Relaxed surfaces of Pd7Zn3 (P4/mmm)

Miller indices refer to the conventional cell with roughly a = 2.8 Å, c = 17.2 Å. A slab's termination, or an adsorbate's site, needn't be the most stable one. Unless it was free, the lattice is the bulk crystal's, which may come from another functional.

A (105) slab (35 Pd and 15 Zn atoms), relaxed in LDA:
50
Lattice="2.8136 0 0 0 22.2021 0 0 0 23.1941" pbc="T T F"
Zn 1.407 2.251 7.111
Zn 0 8.894 7.12
Pd 0 4.371 7.158
Pd 1.407 6.744 7.227
Zn 0 17.814 7.219
Pd 0 0.111 7.329
Pd 1.407 11.006 7.261
Pd 1.407 19.941 7.272
Pd 0 13.321 7.394
Pd 1.407 15.677 7.436
Pd 0 2.521 9.257
Zn 0 7.024 9.298
Pd 1.407 9.155 9.275
Zn 1.407 0.402 9.405
Pd 1.407 4.891 9.413
Pd 1.407 18.1 9.363
Pd 0 11.507 9.523
Zn 0 15.979 9.507
Pd 0 20.474 9.526
Pd 1.407 13.857 9.643
Pd 1.407 7.382 11.396
Pd 0 0.759 11.503
Zn 0 5.247 11.484
Pd 1.407 3.109 11.586
Pd 0 9.723 11.597
Pd 1.407 16.336 11.608
Zn 1.407 20.824 11.597
Zn 0 14.198 11.711
Pd 0 18.687 11.691
Pd 1.407 12.063 11.799
Pd 1.407 5.589 13.551
Zn 0 3.467 13.687
Pd 0 7.938 13.671
Pd 0 21.174 13.668
Pd 1.407 1.345 13.831
Pd 1.407 14.554 13.782
Zn 1.407 19.043 13.789
Pd 1.407 10.29 13.92
Zn 0 12.421 13.896
Pd 0 16.924 13.937
Pd 1.407 3.769 15.758
Pd 0 6.125 15.801
Pd 1.407 8.439 15.933
Pd 0 19.334 15.865
Pd 1.407 21.707 15.922
Zn 0 1.632 15.975
Pd 1.407 12.701 15.967
Pd 0 15.074 16.036
Zn 0 10.551 16.075
Zn 1.407 17.194 16.083

A (001) slab (7 Pd and 3 Zn atoms), relaxed in LDA with the first 4 atoms held:
10
Lattice="2.8136 0 0 0 2.8136 0 0 0 29.5467" pbc="T T F"
Pd 1.407 1.407 12.251
Zn 0 0 13.856
Pd 1.407 1.407 15.447
Pd 0 0 17.329
Pd 0 0 7.175
Zn 1.407 1.407 8.732
Pd 0 0 10.352
Pd 1.407 1.407 19.196
Zn 0 0 20.808
Pd 1.407 1.407 22.371

A (110) slab (42 Pd and 18 Zn atoms), relaxed in LDA:
60
Lattice="3.979 0 0 0 17.1763 0 0 0 24.2276" pbc="T T F"
Zn 0 3.462 7.044
Zn 1.99 8.588 7.013
Zn 0 13.714 7.044
Pd 1.99 5.043 7.177
Pd 0 7.007 7.163
Pd 0 10.169 7.163
Pd 1.99 12.133 7.177
Pd 0 0 7.298
Pd 1.99 1.894 7.26
Pd 1.99 15.283 7.26
Zn 1.99 3.508 9.15
Pd 0 5.09 9.101
Pd 1.99 7.001 9.085
Zn 0 8.588 9.095
Pd 1.99 10.176 9.085
Pd 0 12.086 9.101
Zn 1.99 13.668 9.15
Pd 1.99 0 9.196
Pd 0 1.919 9.152
Pd 0 15.257 9.152
Pd 0 0 11.135
Pd 1.99 1.91 11.138
Zn 0 3.524 11.126
Pd 1.99 5.123 11.114
Pd 0 7.013 11.102
Zn 1.99 8.588 11.104
Pd 0 10.164 11.102
Pd 1.99 12.054 11.114
Zn 0 13.652 11.126
Pd 1.99 15.266 11.138
Pd 1.99 0 13.093
Pd 0 1.91 13.089
Zn 1.99 3.524 13.102
Pd 0 5.123 13.114
Pd 1.99 7.013 13.125
Zn 0 8.588 13.124
Pd 1.99 10.164 13.125
Pd 0 12.054 13.114
Zn 1.99 13.652 13.102
Pd 0 15.266 13.089
Pd 0 0 15.031
Pd 1.99 1.919 15.075
Zn 0 3.508 15.078
Pd 1.99 5.09 15.127
Pd 0 7.001 15.143
Zn 1.99 8.588 15.133
Pd 0 10.176 15.143
Pd 1.99 12.086 15.127
Zn 0 13.668 15.078
Pd 1.99 15.257 15.075
Pd 1.99 0 16.93
Pd 0 1.894 16.968
Pd 0 15.283 16.968
Pd 0 5.043 17.051
Pd 1.99 7.007 17.065
Pd 1.99 10.169 17.065
Pd 0 12.133 17.051
Zn 1.99 3.462 17.184
Zn 0 8.588 17.215
Zn 1.99 13.714 17.184

A (103) slab (35 Pd and 15 Zn atoms), relaxed in LDA with the first 18 atoms held:
50
Lattice="2.8136 0 0 0 19.1383 0 0 0 26.4855" pbc="T T F"
Pd 1.407 1.455 11.199
Zn 0 11.058 11.215
Pd 1.407 8.997 11.77
Zn 0 18.532 11.753
Pd 0 6.662 12.19
Pd 1.407 16.483 12.314
Zn 1.407 4.605 12.747
Pd 0 14.175 12.747
Pd 1.407 11.866 13.18
Pd 0 2.549 13.304
Pd 1.407 0.214 13.724
Zn 0 9.817 13.741
Pd 1.407 7.756 14.295
Zn 0 17.291 14.279
Pd 0 5.421 14.715
Pd 1.407 15.243 14.839
Zn 1.407 3.365 15.272
Pd 0 12.934 15.272
Pd 0 9.076 7.29
Pd 1.407 18.84 7.388
Zn 1.407 7.048 7.659
Pd 0 16.593 7.795
Pd 1.407 14.359 8.195
Pd 0 5.032 8.267
Zn 0 12.302 8.547
Pd 1.407 2.732 8.671
Zn 0 0.691 9.187
Pd 1.407 10.318 9.222
Pd 0 7.912 9.688
Pd 1.407 17.733 9.841
Zn 1.407 5.838 10.215
Pd 0 15.391 10.275
Pd 1.407 13.065 10.613
Pd 0 3.776 10.781
Pd 1.407 10.625 15.684
Pd 0 1.335 15.869
Pd 1.407 18.123 16.225
Zn 0 8.575 16.275
Pd 1.407 6.498 16.799
Zn 0 16.052 16.787
Pd 0 4.087 17.27
Pd 1.407 13.953 17.396
Pd 0 11.667 17.763
Zn 1.407 2.094 17.935
Pd 1.407 9.395 18.215
Pd 0 0.032 18.302
Pd 1.407 16.878 18.746
Zn 0 7.377 18.823
Pd 1.407 5.344 19.195
Zn 0 14.859 19.224
